Relaxed crystal structures

GaSi2O6 (P-1), relaxed in r2SCAN+rVV10:
{"group": "P-1", "cell": {"a": 5.292, "b": 5.301, "c": 9.375, "alpha": 86.6, "beta": 80.54, "gamma": 60.29}, "sites": [["Ga", "2i", 0.1897, 0.1895, -0.0002], ["Si", "2i", 0.2298, 0.5082, 0.701], ["Si", "2i", 0.4268, 0.1494, 0.3], ["O", "2i", 0.062, 0.9188, 0.0728], ["O", "2i", 0.0774, 0.3024, 0.3625], ["O", "2i", 0.1451, 0.4983, 0.8762], ["O", "2i", 0.3999, 0.1759, 0.6379], ["O", "2i", 0.4384, 0.6527, 0.6608], ["O", "2i", 0.4649, 0.111, 0.1245]]}

Ga2Ge4O10(O2) (P-1), relaxed in r2SCAN+rVV10:
{"group": "P-1", "cell": {"a": 5.44, "b": 5.459, "c": 9.4, "alpha": 85.77, "beta": 79.13, "gamma": 60.27}, "sites": [["Ga", "2i", 0.1877, 0.1865, -0.0008], ["Ge", "2i", 0.2491, 0.5074, 0.6925], ["Ge", "2i", 0.4051, 0.1518, 0.3112], ["O", "2i", 0.0487, 0.9284, 0.0751], ["O", "2i", 0.0477, 0.2459, 0.3812], ["O", "2i", 0.1393, 0.4999, 0.8798], ["O", "2i", 0.3648, 0.1728, 0.6207], ["O", "2i", 0.5335, 0.5777, 0.6493], ["O", "2i", 0.4603, 0.0989, 0.1226]]}

Al2Ge4O10(O2) (P-1), relaxed in r2SCAN+rVV10:
{"group": "P-1", "cell": {"a": 5.324, "b": 5.33, "c": 9.364, "alpha": 85.2, "beta": 79.16, "gamma": 60.13}, "sites": [["Al", "2i", 0.1846, 0.183, -0.0003], ["Ge", "2i", 0.2501, 0.5094, 0.6968], ["Ge", "2i", 0.4033, 0.1491, 0.3069], ["O", "2i", 0.0497, 0.9269, 0.0731], ["O", "2i", 0.0457, 0.2236, 0.378], ["O", "2i", 0.1317, 0.4994, 0.8839], ["O", "2i", 0.3499, 0.1758, 0.6222], ["O", "2i", 0.5536, 0.5608, 0.6561], ["O", "2i", 0.4604, 0.0913, 0.1182]]}

Al2Sn4O10(O2) (P-1), relaxed in r2SCAN+rVV10:
{"group": "P-1", "cell": {"a": 6.206, "b": 5.763, "c": 8.937, "alpha": 95.55, "beta": 86.89, "gamma": 53.95}, "sites": [["Al", "2i", 0.2251, 0.1956, -0.012], ["Sn", "2i", 0.2439, 0.6081, 0.7298], ["Sn", "2i", 0.36, 0.1662, 0.3623], ["O", "2i", -0.1104, 1.0344, 0.0577], ["O", "2i", 0.0494, 0.1615, 0.384], ["O", "2i", 0.0941, 0.5092, 0.8891], ["O", "2i", 0.3484, 0.2348, 0.5974], ["O", "2i", 0.5796, 0.5426, 0.6688], ["O", "2i", 0.4463, 0.0392, 0.1336]]}
